Relaxed structures: SrPt2Zn3

Shear strain was applied to SrPt2Zn3 between [11-20] and [1-100]. The strain is the decrease of the right angle between them, in hundredths of a radian. Indices refer to the conventional cell of the ordered crystal (P6/mmm). Only the atoms relaxed in the strained cells.

SrPt2Zn3 (P6/mmm), relaxed in r2SCAN+SOC (our DFT code):
{"group": "P6/mmm", "cell": {"a": 5.569, "c": 4.085}, "sites": [["Pt", "2c", "1/3", "2/3", 0], ["Sr", "1a", 0, 0, 0], ["Zn", "3g", 0, 0.5, 0.5]]}

SrPt2Zn3 (P6/mmm), relaxed in TM (VASP):
{"group": "P6/mmm", "cell": {"a": 5.502, "c": 4.114}, "sites": [["Pt", "2c", "1/3", "2/3", 0], ["Sr", "1a", 0, 0, 0], ["Zn", "3g", 0, 0.5, 0.5]]}

SrPt2Zn3 (P6/mmm), +1.12% shear strain between [11-20] and [1-100], relaxed in r2SCAN (our DFT code):
{"group": "P2/m", "cell": {"a": 5.546, "b": 4.09, "c": 5.573, "beta": 119.52}, "sites": [["Pt", "2m", 0.3333, 0, 0.6669], ["Sr", "1a", 0, 0, 0], ["Zn", "1e", 0.5, 0.5, 0], ["Zn", "1f", 0, 0.5, 0.5], ["Zn", "1h", 0.5, 0.5, 0.5]]}

SrPt2Zn3 (P6/mmm), +1.12% shear strain between [11-20] and [1-100], relaxed in PBEsol (our DFT code):
{"group": "P2/m", "cell": {"a": 5.487, "b": 4.088, "c": 5.514, "beta": 119.52}, "sites": [["Pt", "2m", "1/3", 0, 0.6669], ["Sr", "1a", 0, 0, 0], ["Zn", "1e", 0.5, 0.5, 0], ["Zn", "1f", 0, 0.5, 0.5], ["Zn", "1h", 0.5, 0.5, 0.5]]}

SrPt2Zn3 (P6/mmm), +1.12% shear strain between [11-20] and [1-100], relaxed in r2SCAN+SOC (our DFT code):
{"group": "P2/m", "cell": {"a": 5.542, "b": 4.085, "c": 5.569, "beta": 119.52}, "sites": [["Pt", "2m", 0.3333, 0, 0.6668], ["Sr", "1a", 0, 0, 0], ["Zn", "1e", 0.5, 0.5, 0], ["Zn", "1f", 0, 0.5, 0.5], ["Zn", "1h", 0.5, 0.5, 0.5]]}

SrPt2Zn3 (P6/mmm), +1.12% shear strain between [11-20] and [1-100], relaxed in HSE06 (our DFT code):
{"group": "P2/m", "cell": {"a": 5.605, "b": 4.087, "c": 5.632, "beta": 119.52}, "sites": [["Pt", "2m", 0.3333, 0, 0.6669], ["Sr", "1a", 0, 0, 0], ["Zn", "1e", 0.5, 0.5, 0], ["Zn", "1f", 0, 0.5, 0.5], ["Zn", "1h", 0.5, 0.5, 0.5]]}

SrPt2Zn3 (P6/mmm), +2.25% shear strain between [11-20] and [1-100], relaxed in r2SCAN (our DFT code):
{"group": "P2/m", "cell": {"a": 5.518, "b": 4.09, "c": 5.573, "beta": 119.03}, "sites": [["Pt", "2m", 0.3333, 0, 0.6672], ["Sr", "1a", 0, 0, 0], ["Zn", "1e", 0.5, 0.5, 0], ["Zn", "1f", 0, 0.5, 0.5], ["Zn", "1h", 0.5, 0.5, 0.5]]}

SrPt2Zn3 (P6/mmm), +2.25% shear strain between [11-20] and [1-100], relaxed in PBEsol (our DFT code):
{"group": "P2/m", "cell": {"a": 5.46, "b": 4.088, "c": 5.514, "beta": 119.03}, "sites": [["Pt", "2m", 0.3333, 0, 0.6672], ["Sr", "1a", 0, 0, 0], ["Zn", "1e", 0.5, 0.5, 0], ["Zn", "1f", 0, 0.5, 0.5], ["Zn", "1h", 0.5, 0.5, 0.5]]}

SrPt2Zn3 (P6/mmm), +2.25% shear strain between [11-20] and [1-100], relaxed in r2SCAN+SOC (our DFT code):
{"group": "P2/m", "cell": {"a": 5.515, "b": 4.085, "c": 5.569, "beta": 119.03}, "sites": [["Pt", "2m", 0.3333, 0, 0.667], ["Sr", "1a", 0, 0, 0], ["Zn", "1e", 0.5, 0.5, 0], ["Zn", "1f", 0, 0.5, 0.5], ["Zn", "1h", 0.5, 0.5, 0.5]]}

SrPt2Zn3 (P6/mmm), +2.25% shear strain between [11-20] and [1-100], relaxed in HSE06 (our DFT code):
{"group": "P2/m", "cell": {"a": 5.577, "b": 4.087, "c": 5.632, "beta": 119.03}, "sites": [["Pt", "2m", 0.3334, 0, 0.6672], ["Sr", "1a", 0, 0, 0], ["Zn", "1e", 0.5, 0.5, 0], ["Zn", "1f", 0, 0.5, 0.5], ["Zn", "1h", 0.5, 0.5, 0.5]]}

SrPt2Zn3 (P6/mmm), +3.38% shear strain between [11-20] and [1-100], relaxed in r2SCAN (our DFT code):
{"group": "P2/m", "cell": {"a": 5.491, "b": 4.09, "c": 5.573, "beta": 118.54}, "sites": [["Pt", "2m", 0.3333, 0, 0.6675], ["Sr", "1a", 0, 0, 0], ["Zn", "1e", 0.5, 0.5, 0], ["Zn", "1f", 0, 0.5, 0.5], ["Zn", "1h", 0.5, 0.5, 0.5]]}

SrPt2Zn3 (P6/mmm), +3.38% shear strain between [11-20] and [1-100], relaxed in PBEsol (our DFT code):
{"group": "P2/m", "cell": {"a": 5.433, "b": 4.088, "c": 5.515, "beta": 118.54}, "sites": [["Pt", "2m", 0.3333, 0, 0.6675], ["Sr", "1a", 0, 0, 0], ["Zn", "1e", 0.5, 0.5, 0], ["Zn", "1f", 0, 0.5, 0.5], ["Zn", "1h", 0.5, 0.5, 0.5]]}

SrPt2Zn3 (P6/mmm), +3.38% shear strain between [11-20] and [1-100], relaxed in r2SCAN+SOC (our DFT code):
{"group": "P2/m", "cell": {"a": 5.488, "b": 4.085, "c": 5.57, "beta": 118.54}, "sites": [["Pt", "2m", 0.3333, 0, 0.6671], ["Sr", "1a", 0, 0, 0], ["Zn", "1e", 0.5, 0.5, 0], ["Zn", "1f", 0, 0.5, 0.5], ["Zn", "1h", 0.5, 0.5, 0.5]]}

SrPt2Zn3 (P6/mmm), +3.38% shear strain between [11-20] and [1-100], relaxed in TM (VASP):
{"group": "P2/m", "cell": {"a": 5.421, "b": 4.114, "c": 5.502, "beta": 118.54}, "sites": [["Pt", "2m", 0.3333, 0, 0.6671], ["Sr", "1a", 0, 0, 0], ["Zn", "1e", 0.5, 0.5, 0], ["Zn", "1f", 0, 0.5, 0.5], ["Zn", "1h", 0.5, 0.5, 0.5]]}

SrPt2Zn3 (P6/mmm), +3.38% shear strain between [11-20] and [1-100], relaxed in HSE06 (our DFT code):
{"group": "P2/m", "cell": {"a": 5.55, "b": 4.087, "c": 5.633, "beta": 118.54}, "sites": [["Pt", "2m", 0.3334, 0, 0.6674], ["Sr", "1a", 0, 0, 0], ["Zn", "1e", 0.5, 0.5, 0], ["Zn", "1f", 0, 0.5, 0.5], ["Zn", "1h", 0.5, 0.5, 0.5]]}
